Relaxed structures from a DFT study of COH adsorbed on Ru(0001) precovered with 9.8 O per nm²

They can include metastable forms and reference structures, such as a clean host or a free molecule. Learned potentials proposed many of the starting structures, and made any amorphous part.

A slab (CHO11Ru64), relaxed in rev-vdW-DF2 with the first 32 atoms held:
77
Lattice="10.8425 0 0 -5.4212 9.3898 0 0 0 22.5" pbc="T T F"
Ru 0 1.565 6
Ru 2.711 1.565 6
Ru 5.421 1.565 6
Ru 8.132 1.565 6
Ru -1.355 3.912 6
Ru 1.355 3.912 6
Ru 4.066 3.912 6
Ru 6.777 3.912 6
Ru -2.711 6.26 6
Ru 0 6.26 6
Ru 2.711 6.26 6
Ru 5.421 6.26 6
Ru -4.066 8.607 6
Ru -1.355 8.607 6
Ru 1.355 8.607 6
Ru 4.066 8.607 6
Ru 1.355 0.783 8.138
Ru 4.066 0.783 8.138
Ru 6.777 0.783 8.138
Ru 9.487 0.783 8.138
Ru 0 3.13 8.138
Ru 2.711 3.13 8.138
Ru 5.421 3.13 8.138
Ru 8.132 3.13 8.138
Ru -1.355 5.477 8.138
Ru 1.355 5.477 8.138
Ru 4.066 5.477 8.138
Ru 6.777 5.477 8.138
Ru -2.711 7.825 8.138
Ru 0 7.825 8.138
Ru 2.711 7.825 8.138
Ru 5.421 7.825 8.138
Ru -0.014 1.556 10.217
Ru 2.714 1.584 10.244
Ru 4.042 3.926 10.23
Ru 5.413 6.249 10.246
Ru -2.701 6.253 10.242
Ru 4.061 8.608 10.242
Ru 8.154 1.548 10.286
Ru 5.41 1.573 10.293
Ru -1.342 3.942 10.263
Ru 1.359 3.912 10.293
Ru 6.767 3.934 10.28
Ru -0.014 6.273 10.287
Ru 2.72 6.265 10.311
Ru -4.064 8.612 10.343
Ru -1.336 8.596 10.257
Ru 1.343 8.588 10.252
Ru 1.346 0.795 12.42
Ru 4.048 0.755 12.395
Ru 9.535 0.774 12.413
Ru 6.778 0.896 12.433
Ru -0.006 3.085 12.393
Ru 8.055 3.076 12.417
Ru 2.716 3.174 12.426
Ru 1.399 5.446 12.388
Ru 4.036 5.459 12.427
Ru 6.803 5.511 12.405
Ru -2.715 7.824 12.435
Ru 2.722 7.84 12.412
Ru 5.422 7.822 12.405
Ru 5.504 3.09 12.453
Ru -1.367 5.445 12.521
Ru 0.021 7.851 12.487
O 2.715 1.585 13.635
O 5.409 6.25 13.639
O 1.405 8.693 13.645
O 0.011 1.565 13.723
C -1.368 3.827 13.699
O 4.099 3.897 13.665
O 0.147 6.196 13.669
O -2.76 6.281 13.717
O -1.382 8.645 13.689
O 4.079 8.604 13.663
O 6.787 2.361 13.834
O -1.339 3.774 15.013
H -0.968 2.909 15.306

A slab (CHO11Ru64), relaxed in rev-vdW-DF2 with the first 32 atoms held:
77
Lattice="10.8425 0 0 -5.4212 9.3898 0 0 0 22.5" pbc="T T F"
Ru 0 1.565 6
Ru 2.711 1.565 6
Ru 5.421 1.565 6
Ru 8.132 1.565 6
Ru -1.355 3.912 6
Ru 1.355 3.912 6
Ru 4.066 3.912 6
Ru 6.777 3.912 6
Ru -2.711 6.26 6
Ru 0 6.26 6
Ru 2.711 6.26 6
Ru 5.421 6.26 6
Ru -4.066 8.607 6
Ru -1.355 8.607 6
Ru 1.355 8.607 6
Ru 4.066 8.607 6
Ru 1.355 0.783 8.138
Ru 4.066 0.783 8.138
Ru 6.777 0.783 8.138
Ru 9.487 0.783 8.138
Ru 0 3.13 8.138
Ru 2.711 3.13 8.138
Ru 5.421 3.13 8.138
Ru 8.132 3.13 8.138
Ru -1.355 5.477 8.138
Ru 1.355 5.477 8.138
Ru 4.066 5.477 8.138
Ru 6.777 5.477 8.138
Ru -2.711 7.825 8.138
Ru 0 7.825 8.138
Ru 2.711 7.825 8.138
Ru 5.421 7.825 8.138
Ru 0.031 1.577 10.222
Ru 5.413 1.57 10.232
Ru 2.716 6.232 10.226
Ru 2.704 1.556 10.271
Ru 8.121 1.554 10.268
Ru -1.342 3.925 10.255
Ru 1.334 3.924 10.336
Ru 4.07 3.922 10.271
Ru 6.747 3.912 10.291
Ru -0.005 6.243 10.256
Ru -2.697 6.253 10.259
Ru 5.399 6.253 10.266
Ru -4.07 8.63 10.266
Ru -1.369 8.634 10.293
Ru 1.361 8.62 10.272
Ru 4.061 8.607 10.278
Ru 8.113 3.154 12.342
Ru -0.029 7.832 12.347
Ru 6.826 0.753 12.427
Ru 9.429 0.753 12.429
Ru -0.016 3.116 12.44
Ru 2.696 3.138 12.434
Ru 1.36 5.498 12.437
Ru 6.757 5.452 12.415
Ru 5.422 7.824 12.429
Ru -2.698 7.856 12.416
Ru 2.705 7.897 12.448
Ru 4.123 0.731 12.456
Ru 1.344 0.783 12.478
Ru 5.495 3.107 12.454
Ru -1.334 5.464 12.466
Ru 4.062 5.486 12.475
O -2.714 6.263 13.623
O 5.516 1.512 13.701
O -0.059 1.561 13.682
O 2.746 1.566 13.652
O -1.433 3.842 13.665
O 4.083 3.882 13.65
O 2.686 6.306 13.673
O 5.433 6.263 13.667
O 0.022 6.36 13.66
O -4.064 8.596 13.669
C 2.799 9.37 13.815
O 2.794 9.352 15.132
H 8.793 0.664 15.503

A slab (CHO11Ru64), relaxed in rev-vdW-DF2 with the first 32 atoms held:
77
Lattice="10.8425 0 0 -5.4212 9.3898 0 0 0 22.5" pbc="T T F"
Ru 0 1.565 6
Ru 2.711 1.565 6
Ru 5.421 1.565 6
Ru 8.132 1.565 6
Ru -1.355 3.912 6
Ru 1.355 3.912 6
Ru 4.066 3.912 6
Ru 6.777 3.912 6
Ru -2.711 6.26 6
Ru 0 6.26 6
Ru 2.711 6.26 6
Ru 5.421 6.26 6
Ru -4.066 8.607 6
Ru -1.355 8.607 6
Ru 1.355 8.607 6
Ru 4.066 8.607 6
Ru 1.355 0.783 8.138
Ru 4.066 0.783 8.138
Ru 6.777 0.783 8.138
Ru 9.487 0.783 8.138
Ru 0 3.13 8.138
Ru 2.711 3.13 8.138
Ru 5.421 3.13 8.138
Ru 8.132 3.13 8.138
Ru -1.355 5.477 8.138
Ru 1.355 5.477 8.138
Ru 4.066 5.477 8.138
Ru 6.777 5.477 8.138
Ru -2.711 7.825 8.138
Ru 0 7.825 8.138
Ru 2.711 7.825 8.138
Ru 5.421 7.825 8.138
Ru -0.008 1.567 10.241
Ru 4.045 3.918 10.246
Ru -2.708 6.25 10.237
Ru 5.412 6.249 10.247
Ru 1.342 8.593 10.233
Ru 4.053 8.609 10.242
Ru 2.713 1.58 10.26
Ru 5.424 1.572 10.27
Ru 8.144 1.552 10.286
Ru -1.336 3.94 10.29
Ru 1.362 3.905 10.271
Ru 6.776 3.937 10.284
Ru -0.008 6.263 10.261
Ru 2.711 6.264 10.343
Ru -4.083 8.617 10.303
Ru -1.334 8.6 10.264
Ru -2.706 7.856 12.346
Ru 1.368 0.737 12.438
Ru 4.043 0.729 12.35
Ru 9.531 0.79 12.409
Ru 6.743 0.882 12.43
Ru 5.513 3.093 12.439
Ru 8.056 3.084 12.428
Ru 1.383 5.484 12.437
Ru 4.065 5.465 12.424
Ru 6.788 5.523 12.417
Ru 2.701 7.84 12.424
Ru 5.401 7.834 12.398
Ru 0.007 7.888 12.4
Ru -0.009 3.113 12.492
Ru 2.743 3.136 12.498
Ru -1.388 5.495 12.508
O 5.41 6.274 13.648
O 2.796 1.436 13.668
O 0.008 1.511 13.721
C -1.429 3.874 13.725
O 4.165 3.902 13.67
O 1.381 3.958 13.711
O 0.042 6.338 13.657
O -2.754 6.408 13.682
O 4.055 8.617 13.656
O 1.335 8.691 13.654
O 6.784 2.346 13.829
O -1.414 3.868 15.04
H -0.983 3.052 15.383

A slab (CHO11Ru64), relaxed in rev-vdW-DF2 with the first 32 atoms held:
77
Lattice="10.8425 0 0 -5.4212 9.3898 0 0 0 22.5" pbc="T T F"
Ru 0 1.565 6
Ru 2.711 1.565 6
Ru 5.421 1.565 6
Ru 8.132 1.565 6
Ru -1.355 3.912 6
Ru 1.355 3.912 6
Ru 4.066 3.912 6
Ru 6.777 3.912 6
Ru -2.711 6.26 6
Ru 0 6.26 6
Ru 2.711 6.26 6
Ru 5.421 6.26 6
Ru -4.066 8.607 6
Ru -1.355 8.607 6
Ru 1.355 8.607 6
Ru 4.066 8.607 6
Ru 1.355 0.783 8.138
Ru 4.066 0.783 8.138
Ru 6.777 0.783 8.138
Ru 9.487 0.783 8.138
Ru 0 3.13 8.138
Ru 2.711 3.13 8.138
Ru 5.421 3.13 8.138
Ru 8.132 3.13 8.138
Ru -1.355 5.477 8.138
Ru 1.355 5.477 8.138
Ru 4.066 5.477 8.138
Ru 6.777 5.477 8.138
Ru -2.711 7.825 8.138
Ru 0 7.825 8.138
Ru 2.711 7.825 8.138
Ru 5.421 7.825 8.138
Ru 2.728 1.569 10.239
Ru 8.114 1.565 10.246
Ru 1.367 3.931 10.242
Ru 5.423 6.235 10.249
Ru 5.414 1.547 10.251
Ru -0.008 1.561 10.278
Ru -1.384 3.918 10.302
Ru 4.048 3.918 10.34
Ru 6.787 3.927 10.268
Ru -2.729 6.245 10.267
Ru 0.012 6.249 10.259
Ru 2.713 6.25 10.262
Ru -4.072 8.617 10.259
Ru -1.36 8.639 10.27
Ru 1.349 8.634 10.27
Ru 4.068 8.616 10.269
Ru -2.69 7.827 12.339
Ru 2.686 7.838 12.342
Ru -0.003 7.867 12.339
Ru 1.285 0.722 12.416
Ru 4.061 0.726 12.409
Ru 6.787 0.709 12.431
Ru 9.563 0.727 12.432
Ru 2.695 3.132 12.431
Ru 5.411 3.141 12.436
Ru 0.021 3.159 12.426
Ru 4.067 5.488 12.436
Ru 5.427 7.933 12.419
Ru 8.147 3.108 12.499
Ru -1.363 5.493 12.517
Ru 1.392 5.474 12.491
Ru 6.764 5.483 12.492
O 2.683 1.493 13.62
O 5.404 1.503 13.644
O 5.39 6.341 13.637
O 8.176 1.432 13.682
O 1.39 3.866 13.723
O 6.721 3.894 13.715
O -2.723 6.412 13.687
O 0.023 6.421 13.654
O 2.749 6.377 13.661
O 0.005 0.006 13.821
C -1.332 3.883 13.753
O -1.334 3.877 15.068
H -1.716 3.039 15.413

A slab (CHO11Ru64), relaxed in rev-vdW-DF2 with the first 32 atoms held:
77
Lattice="10.8425 0 0 -5.4212 9.3898 0 0 0 22.5" pbc="T T F"
Ru 0 1.565 6
Ru 2.711 1.565 6
Ru 5.421 1.565 6
Ru 8.132 1.565 6
Ru -1.355 3.912 6
Ru 1.355 3.912 6
Ru 4.066 3.912 6
Ru 6.777 3.912 6
Ru -2.711 6.26 6
Ru 0 6.26 6
Ru 2.711 6.26 6
Ru 5.421 6.26 6
Ru -4.066 8.607 6
Ru -1.355 8.607 6
Ru 1.355 8.607 6
Ru 4.066 8.607 6
Ru 1.355 0.783 8.138
Ru 4.066 0.783 8.138
Ru 6.777 0.783 8.138
Ru 9.487 0.783 8.138
Ru 0 3.13 8.138
Ru 2.711 3.13 8.138
Ru 5.421 3.13 8.138
Ru 8.132 3.13 8.138
Ru -1.355 5.477 8.138
Ru 1.355 5.477 8.138
Ru 4.066 5.477 8.138
Ru 6.777 5.477 8.138
Ru -2.711 7.825 8.138
Ru 0 7.825 8.138
Ru 2.711 7.825 8.138
Ru 5.421 7.825 8.138
Ru 8.129 1.551 10.227
Ru -2.719 6.274 10.241
Ru -0.003 1.565 10.259
Ru 2.702 1.564 10.332
Ru 5.426 1.566 10.265
Ru -1.339 3.923 10.274
Ru 1.352 3.928 10.253
Ru 4.079 3.921 10.251
Ru 6.767 3.918 10.279
Ru -0.004 6.261 10.324
Ru 2.718 6.264 10.253
Ru 5.407 6.253 10.275
Ru -4.052 8.605 10.257
Ru -1.378 8.598 10.254
Ru 1.355 8.615 10.268
Ru 4.044 8.614 10.301
Ru 1.354 0.776 12.418
Ru 4.028 0.779 12.428
Ru 9.454 0.766 12.43
Ru 2.713 3.114 12.439
Ru 8.12 3.107 12.407
Ru 5.433 3.178 12.412
Ru 6.756 5.449 12.356
Ru 1.33 5.474 12.446
Ru 4.13 5.513 12.439
Ru -0.023 7.807 12.435
Ru 2.748 7.816 12.415
Ru 5.373 7.808 12.356
Ru 6.801 0.8 12.48
Ru 0.022 3.154 12.462
Ru -1.372 5.467 12.452
Ru -2.713 7.831 12.478
O 5.382 1.621 13.637
O -4.189 8.565 13.639
O 0.011 1.523 13.657
O 8.148 1.589 13.731
O 1.389 3.911 13.702
O 4.121 3.945 13.668
C -1.399 3.951 13.719
O -2.802 6.203 13.657
O 2.751 6.284 13.655
O 1.383 8.548 13.65
O -1.351 8.616 13.7
O -1.417 3.897 15.03
H -1.604 2.978 15.334
